Relaxed structures from a DFT study of interstitial Co inside the layer in free-standing monolayer 1T-PtSe2

They can include metastable forms and reference structures, such as a clean host or a free molecule. Learned potentials proposed many of the starting structures, and made any amorphous part.

A slab (CoPt25Se50, charge +1, net moment 6 μB), relaxed in r2SCAN+rVV10:
76
Lattice="18.4222 0 0 -9.2111 15.9541 0 0 0 19" pbc="T T F"
Se 7.371 10.37 8.004
Pt 7.37 12.778 8.024
Se 5.284 13.969 7.979
Se 9.456 13.968 7.981
Se 1.844 1.07 8.205
Se 5.527 1.058 8.201
Se 9.213 1.059 8.201
Se 12.896 1.07 8.205
Se 16.581 1.065 8.207
Se -0.005 4.261 8.233
Se 3.678 4.26 8.214
Se 7.37 4.253 8.199
Se 11.061 4.26 8.214
Se 14.745 4.261 8.233
Se -1.841 7.449 8.247
Se 5.519 7.445 8.209
Se 9.221 7.445 8.209
Se 1.837 7.452 8.239
Se 12.903 7.452 8.239
Se -3.686 10.628 8.243
Se 0.003 10.628 8.243
Se 3.691 10.64 8.226
Se 11.049 10.639 8.227
Se -5.531 13.813 8.221
Se -1.841 13.812 8.224
Se 1.848 13.814 8.221
Pt 0.013 -0.001 9.521
Pt 3.687 0 9.529
Pt 11.053 0 9.529
Pt 14.727 -0.001 9.522
Pt 1.843 3.191 9.544
Pt 5.528 3.189 9.527
Pt 9.211 3.189 9.527
Pt 12.897 3.191 9.544
Pt 3.685 6.382 9.548
Pt 7.37 6.378 9.525
Pt 11.055 6.382 9.548
Pt 5.536 9.568 9.539
Pt 9.204 9.568 9.54
Pt 3.695 12.771 9.542
Pt 11.045 12.77 9.543
Pt -1.841 15.952 9.531
Pt -1.841 3.186 9.555
Pt -3.683 6.382 9.567
Pt 0.001 6.383 9.567
Pt -1.841 9.573 9.572
Pt 1.85 9.575 9.566
Pt 12.89 9.575 9.566
Pt -3.688 12.762 9.555
Pt 0.006 12.762 9.555
Co 7.371 12.734 10.427
Se 7.37 2.126 10.85
Se 0.005 2.114 10.869
Se 3.692 2.122 10.855
Se 11.048 2.123 10.855
Se 14.735 2.115 10.869
Se -1.841 5.308 10.888
Se 1.849 5.312 10.88
Se 5.535 5.312 10.855
Se 9.205 5.312 10.855
Se 12.891 5.312 10.88
Se -3.691 8.512 10.894
Se 0.009 8.512 10.894
Se 3.7 8.506 10.878
Se 7.37 8.498 10.863
Se 11.04 8.506 10.878
Se -5.54 11.709 10.883
Se -1.841 11.709 10.886
Se 1.858 11.71 10.883
Se -7.367 14.897 10.863
Se -3.686 14.9 10.862
Se 0.003 14.9 10.862
Se 3.684 14.898 10.863
Se 7.37 15.012 10.935
Se 5.399 11.601 11.019
Se 9.343 11.6 11.021

A slab (CoPt25Se50, charge +2, net moment 1 μB), relaxed in HSE06:
76
Lattice="18.4601 0 0 -9.23 15.9869 0 0 0 19" pbc="T T F"
Pt 7.222 12.695 7.949
Se 7.533 10.339 7.965
Se 9.276 13.882 8.042
Se 5.336 14.143 7.965
Se 1.814 1.034 8.211
Se 5.526 1.058 8.218
Se 9.233 1.079 8.219
Se 12.929 1.099 8.242
Se -0.011 4.262 8.246
Se 3.691 4.251 8.21
Se 7.397 4.258 8.22
Se 5.565 7.446 8.179
Se 9.262 7.449 8.243
Se 1.847 7.459 8.207
Se -3.699 10.648 8.245
Se 0 10.658 8.206
Se 3.724 10.675 8.158
Se -5.582 13.844 8.211
Se -1.856 13.86 8.208
Se 1.848 13.885 8.177
Se 16.591 1.078 8.255
Se 11.096 4.274 8.258
Se 14.783 4.277 8.288
Se -1.842 7.463 8.258
Se 12.942 7.466 8.288
Se 11.075 10.631 8.255
Pt 7.377 0.002 9.521
Pt 11.074 0.008 9.522
Pt 1.842 3.18 9.524
Pt 5.537 3.19 9.522
Pt 9.23 3.197 9.543
Pt 0.014 6.398 9.543
Pt 3.705 6.394 9.497
Pt 7.39 6.388 9.523
Pt -1.837 9.603 9.542
Pt 1.872 9.607 9.483
Pt 5.58 9.603 9.455
Pt -3.709 12.795 9.523
Pt 0.006 12.801 9.495
Pt 3.723 12.82 9.454
Pt 11.021 12.769 9.529
Pt 9.185 15.95 9.53
Pt -5.562 15.973 9.523
Pt 14.757 0.032 9.576
Pt -1.841 3.197 9.584
Pt 12.925 3.209 9.582
Pt -3.678 6.403 9.593
Pt 11.088 6.391 9.582
Pt -5.536 9.596 9.584
Pt 9.252 9.566 9.577
Co 7.39 12.793 10.492
Se 0.016 2.086 10.836
Se 3.687 2.115 10.822
Se 7.373 2.124 10.836
Se 1.872 5.321 10.824
Se 5.537 5.324 10.817
Se 3.744 8.549 10.758
Se 7.365 8.519 10.834
Se 0.041 8.551 10.824
Se -5.569 11.76 10.835
Se -1.84 11.751 10.822
Se 1.892 11.758 10.758
Se -7.421 14.9 10.824
Se -3.709 14.924 10.821
Se -0.004 14.922 10.815
Se 3.676 14.908 10.833
Se 11.062 2.121 10.86
Se 14.763 2.141 10.904
Se -1.818 5.334 10.883
Se 9.214 5.321 10.86
Se 12.928 5.332 10.905
Se -3.674 8.549 10.882
Se 11.081 8.517 10.904
Se 5.339 11.608 10.953
Se 9.428 11.588 11.051
Se 7.366 15.16 11.051

A slab (CoPt25Se50, charge +2, net moment 5 μB), relaxed in HSE06:
76
Lattice="18.4601 0 0 -9.23 15.9869 0 0 0 19" pbc="T T F"
Pt 7.292 12.722 7.931
Se 7.484 10.359 8.033
Se 5.353 14.086 8.034
Se 9.339 13.929 8.075
Se 1.807 1.04 8.234
Se 5.568 7.449 8.245
Se 0.018 10.659 8.235
Se 3.737 10.674 8.237
Se -5.595 13.838 8.223
Se -1.857 13.847 8.225
Se 1.877 13.877 8.222
Se 5.506 1.036 8.252
Se 9.221 1.052 8.265
Se 12.916 1.093 8.273
Se 16.588 1.085 8.276
Se 3.686 4.247 8.253
Se 7.378 4.232 8.277
Se -0.016 4.273 8.271
Se 11.07 4.252 8.3
Se 14.767 4.279 8.306
Se 9.243 7.425 8.286
Se -1.844 7.465 8.279
Se 1.856 7.47 8.252
Se 12.926 7.454 8.308
Se -3.703 10.643 8.254
Se 11.062 10.627 8.278
Pt 1.876 9.614 9.544
Pt -3.718 12.797 9.533
Pt 0.014 12.809 9.525
Pt 3.732 12.814 9.54
Pt -5.582 15.965 9.549
Pt 11.081 0.006 9.567
Pt 14.758 0.035 9.596
Pt -1.846 3.21 9.598
Pt 1.833 3.183 9.553
Pt 5.522 3.169 9.573
Pt 9.22 3.176 9.597
Pt 12.923 3.21 9.608
Pt -3.679 6.41 9.608
Pt 0.015 6.41 9.571
Pt 3.704 6.391 9.551
Pt 7.388 6.37 9.583
Pt 11.085 6.38 9.615
Pt -5.537 9.596 9.595
Pt -1.833 9.615 9.556
Pt 5.574 9.596 9.551
Pt 9.246 9.554 9.605
Pt 11.019 12.771 9.554
Pt -1.866 15.973 9.561
Pt 9.185 15.963 9.556
Co 7.388 12.793 10.494
Se 3.734 8.54 10.834
Se -1.843 11.769 10.841
Se 1.883 11.77 10.823
Se 0.005 2.104 10.862
Se 3.668 2.106 10.864
Se 7.366 2.112 10.889
Se 11.074 2.124 10.901
Se 14.768 2.147 10.911
Se -1.819 5.346 10.899
Se 1.862 5.324 10.859
Se 5.532 5.311 10.87
Se 9.226 5.311 10.904
Se 12.94 5.338 10.925
Se 7.382 8.504 10.895
Se 11.085 8.519 10.914
Se -3.67 8.563 10.893
Se 0.03 8.563 10.86
Se -5.568 11.762 10.854
Se -7.429 14.902 10.862
Se -3.726 14.923 10.856
Se -0.001 14.928 10.858
Se 3.69 14.928 10.884
Se 5.336 11.602 11.034
Se 9.421 11.581 11.069
Se 7.359 15.161 11.067

A slab (CoPt25Se50, charge +2, net moment 3 μB), relaxed in HSE06:
76
Lattice="18.4601 0 0 -9.23 15.9869 0 0 0 19" pbc="T T F"
Pt 7.385 12.789 7.93
Se 7.383 10.426 8.006
Se 5.339 13.971 8.006
Se 9.43 13.972 8.006
Se 1.829 1.047 8.236
Se 12.94 1.047 8.236
Se 5.529 1.06 8.229
Se 9.24 1.06 8.229
Se 3.678 4.271 8.243
Se 7.384 4.274 8.229
Se 11.091 4.271 8.243
Se 5.546 7.485 8.236
Se 9.223 7.484 8.235
Se -5.562 13.85 8.235
Se -1.845 13.839 8.243
Se 1.871 13.849 8.236
Se 16.615 1.045 8.261
Se -0.017 4.266 8.274
Se 14.786 4.265 8.274
Se -1.846 7.46 8.288
Se 1.836 7.474 8.274
Se 12.933 7.474 8.273
Se -3.698 10.642 8.273
Se 0.007 10.642 8.274
Se 3.71 10.668 8.26
Se 11.058 10.668 8.259
Pt 7.385 -0.001 9.53
Pt 5.537 3.198 9.53
Pt 9.231 3.198 9.53
Pt 7.384 6.404 9.541
Pt -5.545 15.982 9.541
Pt 1.854 15.982 9.541
Pt 1.842 3.19 9.553
Pt 12.927 3.19 9.553
Pt 16.614 3.18 9.583
Pt -3.693 6.394 9.584
Pt 0.002 6.394 9.584
Pt 3.696 6.403 9.553
Pt 11.073 6.402 9.552
Pt -1.846 9.594 9.584
Pt 1.862 9.601 9.582
Pt 5.558 9.615 9.568
Pt 9.21 9.615 9.567
Pt 12.907 9.601 9.581
Pt -3.7 12.789 9.552
Pt 0.009 12.789 9.553
Pt 3.722 12.795 9.568
Pt 11.047 12.795 9.567
Pt 5.548 15.958 9.568
Pt 9.221 15.958 9.569
Co 7.384 12.789 10.504
Se 3.699 2.126 10.84
Se 7.384 2.131 10.826
Se 11.07 2.126 10.839
Se 5.547 5.326 10.84
Se 9.222 5.326 10.839
Se -3.693 14.93 10.839
Se 0.002 14.93 10.839
Se 0.014 2.1 10.862
Se 14.754 2.099 10.861
Se -1.846 5.314 10.887
Se 1.862 5.32 10.864
Se 12.907 5.32 10.864
Se -3.705 8.534 10.887
Se 0.013 8.534 10.887
Se 3.727 8.53 10.862
Se 7.385 8.525 10.881
Se 11.041 8.531 10.86
Se -1.846 11.742 10.864
Se -5.559 11.752 10.86
Se 1.867 11.752 10.861
Se -7.382 14.921 10.881
Se 3.692 14.921 10.881
Se 5.332 11.604 11.07
Se 9.437 11.604 11.068
Se 7.384 15.16 11.07

A slab (CoPt25Se50, charge +1, net moment 4 μB), relaxed in HSE06:
76
Lattice="18.4601 0 0 -9.23 15.9869 0 0 0 19" pbc="T T F"
Pt 7.282 12.731 7.944
Se 7.492 10.37 8.012
Se 5.343 14.093 7.999
Se 9.339 13.921 8.062
Se 1.812 1.039 8.213
Se 5.518 1.052 8.214
Se 9.229 1.066 8.225
Se 12.922 1.088 8.248
Se 3.682 4.259 8.214
Se 7.386 4.258 8.225
Se 1.846 7.47 8.229
Se 5.562 7.464 8.208
Se 0.009 10.65 8.229
Se 3.73 10.673 8.212
Se -5.58 13.837 8.215
Se -1.855 13.845 8.216
Se 1.864 13.871 8.205
Se 16.593 1.075 8.264
Se -0.019 4.268 8.253
Se 11.085 4.268 8.259
Se 14.775 4.275 8.287
Se 9.249 7.447 8.253
Se -1.845 7.461 8.268
Se 12.934 7.46 8.29
Se -3.7 10.637 8.255
Se 11.067 10.631 8.27
Pt 11.075 0.004 9.533
Pt 1.837 3.186 9.525
Pt 5.53 3.187 9.516
Pt 9.226 3.192 9.538
Pt 3.702 6.397 9.515
Pt 7.388 6.385 9.536
Pt 1.874 9.606 9.523
Pt 5.573 9.602 9.522
Pt -3.707 12.786 9.526
Pt 0.01 12.794 9.514
Pt 3.725 12.81 9.513
Pt 11.031 12.771 9.545
Pt -5.563 15.972 9.518
Pt -1.857 15.981 9.516
Pt 9.195 15.961 9.544
Pt 14.756 0.029 9.579
Pt -1.845 3.201 9.582
Pt 12.922 3.207 9.577
Pt -3.681 6.401 9.591
Pt 0.012 6.401 9.553
Pt 11.085 6.387 9.58
Pt -5.537 9.59 9.586
Pt -1.834 9.599 9.554
Pt 9.247 9.561 9.589
Co 7.388 12.794 10.494
Se 0.016 2.105 10.841
Se 3.685 2.116 10.815
Se 7.37 2.121 10.823
Se 1.868 5.322 10.829
Se 5.535 5.318 10.819
Se 0.035 8.546 10.844
Se 3.736 8.535 10.805
Se -1.84 11.746 10.829
Se -5.557 11.752 10.842
Se 1.882 11.756 10.801
Se -7.409 14.907 10.84
Se -3.709 14.922 10.816
Se -0.006 14.922 10.818
Se 11.063 2.125 10.852
Se 14.761 2.142 10.89
Se -1.821 5.335 10.881
Se 9.22 5.315 10.854
Se 12.929 5.331 10.894
Se -3.675 8.544 10.882
Se 7.378 8.505 10.865
Se 11.081 8.511 10.896
Se 3.681 14.922 10.855
Se 5.335 11.603 11.009
Se 9.425 11.584 11.056
Se 7.364 15.164 11.056

A slab (CoPt25Se50, charge +1, net moment 6 μB), relaxed in HSE06:
76
Lattice="18.4601 0 0 -9.23 15.9869 0 0 0 19" pbc="T T F"
Pt 7.391 12.798 7.928
Se 9.473 13.993 8.046
Se 7.385 10.385 8.073
Se 5.298 13.993 8.069
Se 1.839 1.071 8.277
Se 5.536 1.063 8.268
Se 9.229 1.06 8.264
Se 12.921 1.074 8.267
Se 16.613 1.074 8.272
Se -0.004 4.273 8.307
Se 3.682 4.272 8.29
Se 7.38 4.263 8.264
Se 11.084 4.266 8.274
Se 14.777 4.272 8.3
Se -1.84 7.463 8.322
Se 1.842 7.47 8.318
Se 5.53 7.47 8.288
Se 9.237 7.454 8.267
Se 12.935 7.464 8.302
Se -3.686 10.648 8.309
Se 0.006 10.648 8.318
Se 3.699 10.661 8.308
Se 11.082 10.652 8.278
Se -5.539 13.844 8.28
Se -1.843 13.84 8.291
Se 1.852 13.841 8.289
Pt 0.005 -0.001 9.566
Pt 3.693 0 9.573
Pt 7.384 -0.001 9.574
Pt 11.073 0.002 9.571
Pt 14.756 0.009 9.568
Pt -1.846 3.196 9.602
Pt 1.845 3.197 9.596
Pt 5.538 3.196 9.573
Pt 9.229 3.196 9.565
Pt 12.922 3.2 9.586
Pt -3.689 6.396 9.614
Pt 0.003 6.396 9.622
Pt 3.694 6.397 9.604
Pt 7.386 6.389 9.571
Pt 11.079 6.392 9.586
Pt -5.539 9.591 9.605
Pt -1.843 9.592 9.623
Pt 1.855 9.596 9.624
Pt 5.549 9.591 9.599
Pt 9.233 9.576 9.572
Pt -7.383 12.792 9.572
Pt -3.693 12.787 9.598
Pt 0.004 12.788 9.605
Pt 3.699 12.798 9.599
Co 7.366 12.765 10.382
Se -0.002 2.11 10.895
Se 3.699 2.124 10.881
Se 7.385 2.131 10.87
Se 11.068 2.13 10.873
Se 14.761 2.123 10.891
Se -1.846 5.319 10.918
Se 1.855 5.321 10.911
Se 5.55 5.322 10.884
Se 9.225 5.321 10.873
Se 12.915 5.324 10.9
Se -3.699 8.53 10.919
Se 0.009 8.53 10.928
Se 3.714 8.528 10.914
Se 7.396 8.513 10.889
Se 11.065 8.521 10.893
Se -5.556 11.732 10.898
Se -1.847 11.735 10.912
Se 1.86 11.74 10.914
Se -7.384 14.922 10.88
Se -3.694 14.93 10.882
Se 0.001 14.934 10.885
Se 3.689 14.937 10.888
Se 9.36 11.624 11.002
Se 7.367 15.069 10.98
Se 5.376 11.627 11.072

A slab (CoPt25Se50, charge +1, net moment 4 μB), relaxed in HSE06:
76
Lattice="18.4601 0 0 -9.23 15.9869 0 0 0 19" pbc="T T F"
Se 16.304 1.351 7.908
Se 9.324 13.445 7.909
Se 14.711 4.329 8.135
Se 11.104 10.575 8.135
Se 12.911 1.047 8.211
Se 11.013 4.241 8.179
Se 9.179 7.417 8.179
Se 12.903 7.45 8.161
Se -1.828 7.486 8.241
Se -3.661 10.661 8.241
Se 7.362 10.658 8.21
Se 5.574 13.876 8.199
Se 9.208 1.038 8.273
Se 7.301 4.215 8.287
Se 0.03 4.308 8.294
Se 1.85 7.479 8.296
Se 5.503 7.455 8.272
Se 0.027 10.674 8.276
Se 3.704 10.676 8.266
Se -1.828 13.85 8.297
Se -5.485 13.858 8.294
Se 1.867 13.856 8.266
Se 5.458 1.037 8.381
Se 3.627 4.209 8.381
Co 8.548 15.593 8.484
Se 1.604 0.927 8.802
Pt 14.798 0.057 9.48
Pt 9.2 3.184 9.546
Pt 12.888 3.215 9.461
Pt 16.539 3.304 9.473
Pt 7.357 6.375 9.545
Pt 11.048 6.378 9.469
Pt 14.741 6.424 9.492
Pt 9.229 9.554 9.461
Pt 12.934 9.554 9.492
Pt 11.131 12.671 9.474
Pt 3.736 12.815 9.55
Pt 7.448 12.787 9.48
Pt 11.095 0.007 9.555
Pt -0.006 6.436 9.59
Pt 3.679 6.4 9.611
Pt -1.829 9.602 9.561
Pt 1.868 9.616 9.586
Pt 5.553 9.605 9.555
Pt -3.66 12.764 9.591
Pt 0.031 12.797 9.586
Pt -1.848 15.973 9.611
Pt 1.767 3.232 9.74
Pt 5.496 3.173 9.662
Pt -5.548 15.901 9.74
Pt 0.359 0.207 10.795
Se 11.083 2.156 10.822
Se 14.734 2.186 10.769
Se 9.225 5.326 10.819
Se 12.894 5.334 10.768
Se -1.904 5.38 10.84
Se -3.695 8.524 10.835
Se 7.409 8.52 10.822
Se 11.067 8.5 10.768
Se -5.523 11.647 10.841
Se 9.26 11.667 10.769
Se 5.608 11.771 10.839
Se 3.768 14.958 10.84
Se 7.39 2.124 10.912
Se 5.534 5.338 10.912
Se 1.826 5.39 10.935
Se 3.717 8.549 10.885
Se 0.008 8.561 10.889
Se -1.812 11.713 10.889
Se 1.902 11.756 10.875
Se -3.65 14.873 10.935
Se 0.032 14.932 10.885
Se 7.411 14.936 10.88
Se 3.663 2.115 11.035
Se -0.25 2.502 11.092
Se -7.189 14.52 11.092

A slab (CoPt25Se50, charge +1, net moment 2 μB), relaxed in HSE06:
76
Lattice="18.4601 0 0 -9.23 15.9869 0 0 0 19" pbc="T T F"
Pt 7.235 12.697 7.949
Se 7.522 10.34 7.974
Se 5.344 14.131 7.984
Se 9.287 13.894 8.051
Se 1.801 1.032 8.196
Se 5.515 1.053 8.194
Se 9.231 1.073 8.213
Se -0.025 4.265 8.24
Se 3.68 4.256 8.193
Se 7.391 4.259 8.213
Se 1.846 7.467 8.201
Se 5.565 7.461 8.183
Se -3.703 10.636 8.237
Se 0.007 10.654 8.2
Se 3.733 10.681 8.173
Se -5.591 13.834 8.194
Se -1.858 13.849 8.191
Se 1.863 13.879 8.183
Se 12.927 1.098 8.252
Se 16.585 1.078 8.262
Se 11.091 4.271 8.264
Se 14.773 4.274 8.292
Se 9.26 7.446 8.25
Se -1.848 7.459 8.254
Se 12.934 7.459 8.291
Se 11.07 10.627 8.258
Pt 11.073 0.007 9.522
Pt 1.836 3.183 9.505
Pt 5.529 3.187 9.497
Pt 9.226 3.194 9.533
Pt 0.015 6.403 9.534
Pt 3.703 6.397 9.488
Pt 7.389 6.387 9.521
Pt -1.832 9.602 9.532
Pt 1.878 9.61 9.487
Pt 5.581 9.605 9.479
Pt -3.71 12.789 9.502
Pt 0.008 12.798 9.486
Pt 3.728 12.819 9.48
Pt 11.024 12.769 9.529
Pt -5.567 15.97 9.496
Pt -1.859 15.983 9.496
Pt 9.186 15.955 9.532
Pt 14.756 0.032 9.585
Pt -1.844 3.201 9.582
Pt 12.924 3.21 9.586
Pt -3.678 6.403 9.589
Pt 11.088 6.39 9.585
Pt -5.534 9.593 9.579
Pt 9.251 9.564 9.582
Co 7.381 12.788 10.498
Se 0.021 2.101 10.83
Se 3.685 2.114 10.794
Se 7.366 2.121 10.807
Se 1.872 5.323 10.806
Se 5.533 5.32 10.798
Se 3.742 8.543 10.768
Se 7.372 8.514 10.842
Se 0.044 8.553 10.817
Se -5.556 11.759 10.825
Se -1.839 11.75 10.803
Se 1.885 11.759 10.766
Se -7.412 14.904 10.82
Se -3.711 14.922 10.792
Se -0.01 14.921 10.797
Se 3.677 14.916 10.843
Se 11.059 2.123 10.851
Se 14.768 2.147 10.904
Se -1.813 5.341 10.874
Se 9.215 5.318 10.851
Se 12.934 5.337 10.902
Se 11.088 8.519 10.901
Se -3.667 8.551 10.872
Se 5.334 11.605 10.983
Se 9.43 11.591 11.047
Se 7.371 15.16 11.051

A slab (CoPt25Se50, net moment 1 μB), relaxed in HSE06:
76
Lattice="18.4601 0 0 -9.23 15.9869 0 0 0 19" pbc="T T F"
Pt 0.001 0 7.919
Se 2.073 1.197 8.119
Se 16.388 1.197 8.119
Se 9.23 13.593 8.119
Se 5.541 1.065 8.308
Se 9.23 1.064 8.314
Se 12.92 1.065 8.308
Se 0 4.259 8.326
Se 3.692 4.266 8.308
Se 7.385 4.263 8.31
Se 11.076 4.263 8.31
Se 14.768 4.266 8.308
Se -1.841 7.463 8.331
Se 1.842 7.463 8.331
Se 5.537 7.462 8.314
Se 9.23 7.461 8.31
Se 12.924 7.462 8.314
Se -3.688 10.661 8.331
Se 0 10.658 8.334
Se 3.688 10.661 8.331
Se 7.382 10.657 8.308
Se 11.079 10.657 8.308
Se -5.542 13.858 8.326
Se -1.846 13.851 8.331
Se 1.847 13.851 8.331
Se 5.543 13.858 8.326
Pt 3.693 0.002 9.619
Pt 7.384 -0.001 9.623
Pt 11.077 -0.001 9.623
Pt 14.768 0.002 9.619
Pt -1.848 3.197 9.619
Pt 1.848 3.197 9.619
Pt 5.538 3.197 9.613
Pt 9.23 3.198 9.614
Pt 12.923 3.197 9.613
Pt -3.691 6.395 9.623
Pt 0 6.39 9.634
Pt 3.692 6.395 9.623
Pt 7.385 6.395 9.614
Pt 11.076 6.395 9.614
Pt -5.537 9.593 9.623
Pt -1.845 9.593 9.635
Pt 1.846 9.592 9.636
Pt 5.538 9.593 9.623
Pt 9.23 9.593 9.613
Pt -7.385 12.789 9.619
Pt -3.696 12.792 9.634
Pt 0 12.79 9.635
Pt 3.696 12.792 9.634
Pt 7.386 12.789 9.619
Co 0 0.001 10.476
Se 3.694 2.132 10.922
Se 7.383 2.135 10.917
Se 11.077 2.135 10.917
Se 14.767 2.132 10.922
Se -1.851 5.321 10.928
Se 1.852 5.321 10.928
Se 5.54 5.327 10.917
Se 9.23 5.329 10.916
Se 12.921 5.327 10.917
Se -3.694 8.525 10.933
Se 0 8.522 10.938
Se 3.694 8.525 10.933
Se 7.387 8.526 10.916
Se 11.073 8.526 10.916
Se -5.547 11.723 10.928
Se -1.85 11.726 10.938
Se 1.85 11.726 10.938
Se 5.548 11.723 10.928
Se 9.23 11.723 10.921
Se -3.696 14.93 10.928
Se 0 14.924 10.933
Se 3.697 14.93 10.928
Se 0 2.349 11.081
Se -7.196 14.813 11.08
Se 7.196 14.813 11.08

A slab (CoPt25Se50, net moment 5 μB), relaxed in HSE06:
76
Lattice="18.4601 0 0 -9.23 15.9869 0 0 0 19" pbc="T T F"
Pt 0.001 0 7.915
Se 2.071 1.196 8.138
Se 16.39 1.196 8.138
Se 9.23 13.595 8.138
Se 5.544 1.066 8.319
Se 9.23 1.064 8.326
Se 12.917 1.066 8.319
Se 0 4.261 8.337
Se 3.695 4.268 8.319
Se 7.385 4.264 8.322
Se 11.076 4.264 8.322
Se 14.765 4.268 8.319
Se -1.841 7.463 8.342
Se 1.842 7.463 8.342
Se 5.537 7.462 8.326
Se 9.23 7.46 8.322
Se 12.924 7.462 8.326
Se -3.687 10.661 8.342
Se 0 10.658 8.346
Se 3.688 10.661 8.342
Se 7.382 10.653 8.319
Se 11.079 10.653 8.319
Se -5.54 13.857 8.337
Se -1.846 13.851 8.342
Se 1.847 13.851 8.342
Se 5.541 13.857 8.337
Pt 3.695 0.002 9.629
Pt 7.385 -0.001 9.635
Pt 11.076 -0.001 9.635
Pt 14.765 0.002 9.63
Pt -1.849 3.2 9.629
Pt 1.849 3.199 9.629
Pt 5.539 3.198 9.624
Pt 9.23 3.198 9.626
Pt 12.922 3.198 9.625
Pt -3.691 6.396 9.635
Pt 0 6.392 9.646
Pt 3.692 6.396 9.635
Pt 7.385 6.395 9.626
Pt 11.076 6.395 9.626
Pt -5.537 9.592 9.635
Pt -1.845 9.593 9.648
Pt 1.846 9.593 9.648
Pt 5.537 9.592 9.635
Pt 9.23 9.592 9.624
Pt -7.384 12.786 9.629
Pt -3.695 12.792 9.646
Pt 0 12.789 9.648
Pt 3.695 12.791 9.646
Pt 7.384 12.786 9.629
Co 0 0 10.463
Se 3.694 2.133 10.932
Se 7.384 2.134 10.929
Se 11.077 2.134 10.929
Se 14.767 2.133 10.933
Se -1.851 5.322 10.939
Se 1.852 5.322 10.939
Se 5.54 5.327 10.929
Se 9.23 5.329 10.928
Se 12.921 5.327 10.929
Se -3.693 8.526 10.946
Se 3.694 8.525 10.945
Se 7.387 8.526 10.929
Se 11.074 8.526 10.929
Se -5.547 11.723 10.939
Se -1.85 11.726 10.95
Se 5.547 11.722 10.939
Se 9.23 11.722 10.932
Se -3.695 14.93 10.939
Se 0 14.923 10.945
Se 3.696 14.93 10.939
Se 0 8.522 10.95
Se 1.85 11.726 10.95
Se 0 2.346 11.085
Se -7.199 14.814 11.085
Se 7.199 14.814 11.085

A slab (CoPt25Se50, net moment 3 μB), relaxed in HSE06:
76
Lattice="18.4601 0 0 -9.23 15.9869 0 0 0 19" pbc="T T F"
Se 16.42 1.411 7.977
Se 9.433 13.517 7.98
Pt 8.98 15.845 8.009
Se 1.834 1.056 8.068
Se 9.218 1.069 8.149
Se 5.535 7.448 8.147
Se 3.706 10.668 8.149
Se 5.595 13.888 8.132
Se 5.475 1.036 8.154
Se 12.942 1.107 8.151
Se 3.634 4.222 8.153
Se 7.357 4.247 8.161
Se -0.046 4.297 8.24
Se 11.072 4.278 8.193
Se 14.76 4.334 8.245
Se 1.824 7.466 8.196
Se 9.241 7.45 8.192
Se 11.133 10.618 8.246
Se 0.002 10.659 8.216
Se 7.43 10.656 8.15
Se -5.53 13.798 8.242
Se -1.851 13.833 8.199
Se 1.861 13.863 8.15
Se -1.849 7.481 8.28
Se 12.934 7.468 8.257
Se -3.675 10.646 8.281
Pt 11.088 0.016 9.442
Pt 14.809 0.043 9.438
Pt 5.558 9.595 9.44
Pt 3.734 12.814 9.433
Pt 7.442 12.804 9.439
Pt 7.364 -0.001 9.458
Pt 1.781 3.161 9.486
Pt 5.496 3.173 9.454
Pt 9.211 3.194 9.466
Pt 12.915 3.216 9.5
Pt 3.681 6.377 9.456
Pt 7.371 6.38 9.465
Pt 11.069 6.391 9.522
Pt 1.872 9.606 9.487
Pt 9.242 9.578 9.5
Pt 0.026 12.804 9.488
Pt -5.6 15.948 9.488
Pt -1.877 3.28 9.573
Pt -3.692 6.426 9.586
Pt 0.006 6.415 9.554
Pt -5.511 9.577 9.587
Pt -1.819 9.608 9.572
Pt -7.327 12.723 9.574
Pt -3.671 12.784 9.556
Co 0.015 0.009 10.509
Se 5.52 5.305 10.75
Se 5.588 11.741 10.72
Se 3.733 14.956 10.72
Se 3.642 2.103 10.761
Se 7.354 2.128 10.751
Se 11.06 2.128 10.765
Se 14.747 2.135 10.81
Se 1.87 5.299 10.785
Se 9.202 5.313 10.786
Se 12.902 5.326 10.843
Se 3.725 8.521 10.755
Se 7.373 8.515 10.764
Se 11.063 8.512 10.843
Se 0.055 8.552 10.844
Se 9.223 11.705 10.809
Se -1.795 11.757 10.845
Se 1.904 11.756 10.765
Se -3.704 14.956 10.787
Se 0.012 14.951 10.757
Se -1.839 5.384 10.904
Se -3.657 8.547 10.906
Se -5.487 11.703 10.905
Se 7.184 14.806 10.941
Se -0.034 2.381 11.022
Se -7.184 14.768 11.023
